Relaxed structures: MnFe6Ge6

In MnFe6Ge6, every Mn atom was replaced by Cr or Re. Each began in the structure of MnFe6Ge6, and the atoms and the lattice relaxed within its symmetry.

MnFe6Ge6 (P6/mmm), spin-polarized, relaxed in PBEsol (GPAW):
{"group": "P6/mmm", "cell": {"a": 4.946, "c": 7.905}, "sites": [["Fe", "6i", 0, 0.5, 0.2488], ["Ge", "2c", "1/3", "2/3", 0], ["Ge", "2d", "1/3", "2/3", 0.5], ["Ge", "2e", 0, 0, 0.3344], ["Mn", "1a", 0, 0, 0]]}

CrFe6Ge6 (P6/mmm), spin-polarized, relaxed in PBEsol (GPAW):
{"group": "P6/mmm", "cell": {"a": 4.949, "c": 7.907}, "sites": [["Cr", "1a", 0, 0, 0], ["Fe", "6i", 0, 0.5, 0.2487], ["Ge", "2c", "1/3", "2/3", 0], ["Ge", "2d", "1/3", "2/3", 0.5], ["Ge", "2e", 0, 0, 0.3351]]}

ReFe6Ge6 (P6/mmm), spin-polarized, relaxed in PBEsol (GPAW):
{"group": "P6/mmm", "cell": {"a": 4.913, "c": 7.891}, "sites": [["Fe", "6i", 0, 0.5, 0.2487], ["Ge", "2c", "1/3", "2/3", 0], ["Ge", "2d", "1/3", "2/3", 0.5], ["Ge", "2e", 0, 0, 0.3321], ["Re", "1a", 0, 0, 0]]}
